Relaxed surfaces of LiBiTeO6 (P42nm)

Miller indices refer to the conventional cell with roughly a = 4.7 Å, c = 9.4 Å. A slab's termination, or an adsorbate's site, needn't be the most stable one. Unless it was free, the lattice is the bulk crystal's, which may come from another functional.

A (110) slab (8 Bi, 8 Li, 48 O and 8 Te atoms), relaxed in r2SCAN+rVV10:
72
Lattice="6.694 0 0 0 9.2849 0 0 0 27.3203" pbc="T T F"
O 0 0.126 7.141
O 0 6.207 7.128
O 0 2.973 7.23
Li 0 4.623 8.191
Te 0 1.582 8.386
Bi 0 7.69 8.382
O 2.01 1.492 8.468
O 4.684 1.492 8.468
O 2.08 4.802 8.489
O 4.614 4.802 8.489
O 2.146 7.621 8.549
O 4.548 7.621 8.549
Bi 3.347 3.041 8.723
Li 3.347 9.247 8.784
Te 3.347 6.22 8.862
O 0 0.101 9.704
O 0 2.956 9.806
O 0 6.253 10.021
O 3.347 6.146 10.707
O 3.347 0.073 10.782
O 3.347 3.024 10.769
Li 0 9.273 11.807
Bi 0 3.053 11.884
O 1.29 4.744 11.943
O 5.404 4.744 11.943
Te 0 6.194 11.9
O 1.426 1.514 11.958
O 5.268 1.514 11.958
Te 3.347 1.559 12.048
O 1.263 7.662 12.017
O 5.431 7.662 12.017
Li 3.347 4.615 12.124
Bi 3.347 7.728 12.161
O 3.347 2.999 13.3
O 3.347 0.149 13.372
O 3.347 6.129 13.46
O 0 0.149 13.949
O 0 6.129 13.86
O 0 2.999 14.021
Li 0 4.615 15.196
Bi 0 7.728 15.159
Te 0 1.559 15.273
O 2.084 7.662 15.303
O 4.61 7.662 15.303
O 1.921 1.514 15.362
O 4.773 1.514 15.362
Bi 3.347 3.053 15.436
O 2.057 4.744 15.377
O 4.637 4.744 15.377
Te 3.347 6.194 15.42
Li 3.347 9.273 15.513
O 0 0.073 16.538
O 0 3.024 16.551
O 0 6.146 16.614
O 3.347 6.253 17.3
O 3.347 2.956 17.514
O 3.347 0.101 17.616
Te 0 6.22 18.459
Li 0 9.247 18.536
Bi 0 3.041 18.597
O 1.267 4.802 18.831
O 5.427 4.802 18.831
O 1.201 7.621 18.771
O 5.493 7.621 18.771
O 1.337 1.492 18.852
O 5.357 1.492 18.852
Te 3.347 1.582 18.934
Bi 3.347 7.69 18.939
Li 3.347 4.623 19.13
O 3.347 2.973 20.091
O 3.347 0.126 20.179
O 3.347 6.207 20.192

A (210) slab (10 Bi, 10 Li, 60 O and 10 Te atoms), relaxed in r2SCAN+rVV10 with the first 36 atoms held:
90
Lattice="9.2849 0 0 0 10.5842 0 0 0 25.0557" pbc="T T F"
Te 1.553 1.058 10.812
Li 4.63 1.058 10.812
Bi 7.702 1.058 10.812
O 1.521 2.896 11.425
O 4.748 3.013 11.464
O 7.651 3.048 11.475
O 6.164 7.855 11.592
O 0.106 7.816 11.708
O 3.009 7.804 11.743
Bi 3.06 4.234 11.871
Te 6.196 4.234 11.871
Li 9.272 4.234 11.871
O 0.106 0.652 12.033
O 3.009 0.663 11.998
O 6.164 0.613 12.149
O 7.651 5.42 12.266
O 4.748 5.454 12.277
O 1.521 5.571 12.316
Te 1.553 7.409 12.929
Li 4.63 7.409 12.929
Bi 7.702 7.409 12.929
O 1.521 9.247 13.542
O 4.748 9.364 13.581
O 7.651 9.398 13.592
O 6.164 3.621 13.709
O 0.106 3.582 13.825
O 3.009 3.571 13.86
Bi 3.06 0 13.987
Te 6.196 0 13.987
Li 9.272 0 13.987
O 0.106 7.002 14.15
O 3.009 7.014 14.115
O 6.164 6.963 14.266
O 4.748 1.221 14.394
O 7.651 1.186 14.383
O 1.521 1.337 14.433
O 2.474 9.913 7.033
O 6.126 5.617 7.289
O 0.075 5.844 7.36
O 3.274 9.032 7.435
Bi 2.794 2.035 7.533
O 2.943 5.905 7.477
Te 6.325 2.011 7.627
O 4.958 9.934 7.578
O 4.721 2.989 7.689
O 6.016 9.186 7.782
O 7.68 3.226 7.895
O 1.498 3.562 7.931
Li 4.574 5.471 8.425
Te 1.547 5.451 8.541
Bi 7.616 5.453 8.504
Li 9.27 3.113 8.876
O 1.354 7.242 9.306
O 4.798 7.264 9.322
O 7.64 7.443 9.268
O 6.17 1.452 9.426
O 0.095 1.449 9.561
O 2.942 1.483 9.552
O 0.02 4.845 9.72
Bi 3.029 8.408 9.756
Te 6.169 8.505 9.792
O 2.92 4.943 9.883
Li 9.237 8.469 9.881
O 6.221 4.796 10.044
O 7.663 9.716 10.103
O 1.489 9.856 10.113
O 4.75 9.702 10.248
Li 4.598 3.123 14.852
Te 1.566 3.202 15.072
Bi 7.732 3.185 15.125
Li 3.921 8.099 15.31
O 1.626 5.042 15.697
O 7.783 5.257 15.822
O 6.073 9.865 15.758
Li 0.214 6.296 15.922
Te 6.216 6.309 16.044
O 2.964 9.695 16.006
O 5.211 4.675 16.102
O 9.224 9.756 16.115
O 0.197 2.743 16.31
O 3.012 2.974 16.317
O 4.597 7.049 16.663
O 6.513 2.34 16.77
Bi 3.245 5.066 17.048
O 1.482 7.378 17.026
O 7.287 7.5 16.987
Te 1.475 9.186 17.025
Bi 7.381 9.822 17.325
O 7.256 1.493 17.517
O 1.44 9.953 18.63

A (101) slab (6 Bi, 6 Li, 36 O and 6 Te atoms), relaxed in r2SCAN+rVV10 with the first 18 atoms held:
54
Lattice="4.7334 0 0 0 10.4218 0 0 0 25.8109" pbc="T T F"
O 0.91 2.493 11.447
O 1.457 7.704 11.447
Bi 0 0.576 11.491
Bi 2.367 5.787 11.491
O 3.363 3.964 11.68
O 3.737 9.175 11.68
O 0.884 5.068 12.789
O 1.483 10.279 12.789
Te 0 3.37 12.915
Te 2.367 8.581 12.915
O 3.824 1.667 13.068
O 3.277 6.878 13.068
O 1.37 2.719 14.121
O 0.997 7.93 14.121
Li 2.367 0.9 14.312
Li 0 6.111 14.312
O 3.849 4.265 14.364
O 3.251 9.476 14.364
Bi 0.117 2.701 7.204
Bi 2.25 7.912 7.204
O 3.334 1.144 7.298
O 1.152 4.797 7.303
O 3.766 6.355 7.298
O 1.215 10.008 7.303
Te 2.296 0.341 8.679
O 3.837 3.879 8.67
Te 0.071 5.552 8.679
O 3.264 9.09 8.67
O 1.277 1.982 8.765
O 1.09 7.193 8.765
O 1.316 4.813 9.983
O 1.05 10.024 9.983
O 3.293 1.202 10.087
Li 2.414 3.065 10.053
O 3.808 6.413 10.087
Li 4.686 8.276 10.053
O 0.899 0.394 15.684
Bi 2.331 3.65 15.706
O 1.467 5.605 15.684
Bi 0.036 8.861 15.706
O 3.293 1.796 15.912
O 3.807 7.007 15.912
O 0.732 3.035 16.968
O 1.635 8.246 16.968
Te 4.693 1.268 17.152
Te 2.407 6.479 17.152
O 3.186 4.664 17.311
O 3.914 9.875 17.311
Li 0.073 4.437 18.27
Li 2.294 9.648 18.27
O 1.305 0.898 18.462
O 1.062 6.108 18.462
O 3.578 1.671 18.627
O 3.523 6.882 18.627

A (001) slab (4 Bi, 4 Li, 24 O and 4 Te atoms), relaxed in r2SCAN+rVV10 with the first 18 atoms held:
36
Lattice="4.7334 0 0 0 4.7334 0 0 0 31.4596" pbc="T T F"
Li 2.367 2.367 11.872
O 3.824 0.91 11.991
O 0.91 3.824 11.991
Te 0 0 13.439
O 1.37 1.37 13.406
O 3.363 3.363 13.406
O 3.849 0.884 14.894
Bi 2.367 2.367 14.945
O 0.884 3.849 14.894
Li 0 0 16.515
O 1.457 1.457 16.633
O 3.277 3.277 16.633
O 3.737 0.997 18.049
O 0.997 3.737 18.049
Te 2.367 2.367 18.081
O 1.483 1.483 19.536
O 3.251 3.251 19.536
Bi 0 0 19.587
Li 0 0 7.286
O 1.432 1.432 7.416
O 3.301 3.301 7.416
O 3.748 0.985 8.736
Te 2.367 2.367 8.731
O 0.985 3.748 8.736
O 1.492 1.492 10.247
O 3.241 3.241 10.247
Bi 0 0 10.301
Li 2.367 2.367 21.146
O 3.821 0.912 21.275
O 0.912 3.821 21.275
Te 0 0 22.721
O 1.369 1.369 22.674
O 3.364 3.364 22.674
O 3.892 0.842 24.237
Bi 2.367 2.367 24.196
O 0.842 3.892 24.237

A (210) slab (16 Bi, 16 Li, 96 O and 16 Te atoms), relaxed in r2SCAN+rVV10 with the first 54 atoms held:
144
Lattice="9.2849 0 0 0 10.5842 0 0 0 31.4062" pbc="T T F"
Te 1.553 7.409 12.929
Li 4.63 7.409 12.929
Bi 7.702 7.409 12.929
O 1.521 9.247 13.542
O 4.748 9.364 13.581
O 7.651 9.398 13.592
O 6.164 3.621 13.709
O 0.106 3.582 13.825
O 3.009 3.571 13.86
Bi 3.06 0 13.987
Te 6.196 0 13.987
Li 9.272 0 13.987
O 0.106 7.002 14.15
O 3.009 7.014 14.115
O 6.164 6.963 14.266
O 4.748 1.221 14.394
O 7.651 1.186 14.383
O 1.521 1.337 14.433
Te 1.553 3.175 15.046
Li 4.63 3.175 15.046
Bi 7.702 3.175 15.046
O 1.521 5.013 15.658
O 4.748 5.13 15.697
O 7.651 5.164 15.709
O 6.164 9.972 15.825
O 0.106 9.933 15.942
O 3.009 9.921 15.976
Bi 3.06 6.351 16.104
Te 6.196 6.351 16.104
Li 9.272 6.351 16.104
O 3.009 2.78 16.232
O 0.106 2.768 16.266
O 6.164 2.729 16.383
O 7.651 7.537 16.5
O 4.748 7.571 16.511
O 1.521 7.688 16.55
Te 1.553 9.526 17.163
Li 4.63 9.526 17.163
Bi 7.702 9.526 17.163
O 1.521 0.78 17.775
O 4.748 0.896 17.814
O 7.651 0.931 17.826
O 6.164 5.738 17.942
O 0.106 5.699 18.059
O 3.009 5.687 18.093
Bi 3.06 2.117 18.221
Te 6.196 2.117 18.221
Li 9.272 2.117 18.221
O 3.009 9.13 18.349
O 0.106 9.119 18.383
O 6.164 9.08 18.5
O 4.748 3.337 18.628
O 7.651 3.303 18.616
O 1.521 3.454 18.667
O 2.525 9.957 7.012
O 6.139 5.638 7.265
O 0.087 5.848 7.32
O 2.953 5.872 7.436
O 3.319 9.07 7.416
Bi 2.829 2.069 7.519
O 5.002 9.958 7.595
Te 6.38 2.003 7.719
O 4.767 2.98 7.743
O 6.047 9.2 7.811
O 7.718 3.251 7.956
O 1.496 3.556 7.993
Li 4.59 5.492 8.388
Te 1.548 5.462 8.507
Bi 7.632 5.471 8.472
Li 0.002 3.119 9.013
O 1.377 7.264 9.257
O 4.81 7.269 9.331
O 7.647 7.447 9.274
O 2.962 1.446 9.514
O 6.229 1.458 9.511
O 0.081 1.405 9.6
O 0.029 4.914 9.715
Bi 3.048 8.422 9.727
Te 6.186 8.514 9.825
O 2.936 5.005 9.86
Li 9.244 8.472 9.896
O 6.238 4.806 10.025
O 1.503 9.834 10.098
O 7.669 9.716 10.166
O 4.746 9.699 10.26
Te 1.585 1.038 10.793
Li 4.624 1.077 10.813
Bi 7.737 1.041 10.956
O 1.506 2.888 11.332
O 4.748 3.013 11.451
O 7.694 3.033 11.494
O 6.17 7.86 11.616
O 0.096 7.845 11.724
O 2.988 7.809 11.726
Bi 3.051 4.269 11.811
Te 6.198 4.253 11.835
Li 9.265 4.311 11.876
O 3.026 0.654 11.971
O 0.173 0.619 12.063
O 6.133 0.615 12.165
O 7.663 5.421 12.294
O 4.752 5.461 12.28
O 1.49 5.581 12.324
Li 4.57 5.228 19.162
Bi 7.726 5.287 19.225
Te 1.597 5.285 19.334
O 1.47 7.182 19.905
O 7.627 7.243 19.904
O 4.689 7.223 19.956
O 6.195 1.532 20.065
O 3.005 1.331 20.159
O 0.144 1.427 20.242
Te 6.19 8.443 20.329
Li 9.229 8.443 20.306
Bi 3.021 8.505 20.314
O 0.076 4.931 20.521
O 2.968 4.986 20.523
O 6.131 4.865 20.653
O 7.639 9.566 20.787
O 4.744 9.664 20.781
O 1.548 9.738 21.022
Li 4.613 0.999 21.216
Bi 7.757 1.036 21.505
Te 1.603 1.072 21.48
Li 4.104 6.08 21.601
O 1.683 2.941 21.994
O 6.078 7.677 22.095
O 7.798 3.127 22.156
Li 0.227 4.155 22.264
O 2.981 7.548 22.337
Te 6.224 4.164 22.392
O 5.227 2.537 22.502
O 9.218 7.554 22.467
O 0.225 0.67 22.732
O 3.063 0.898 22.692
O 4.592 4.922 22.988
O 6.534 0.182 23.175
Bi 3.251 3.026 23.413
O 1.495 5.217 23.391
O 7.277 5.327 23.394
Te 1.505 7.029 23.352
Bi 7.387 7.604 23.664
O 7.264 9.917 23.894
O 1.459 7.799 24.956
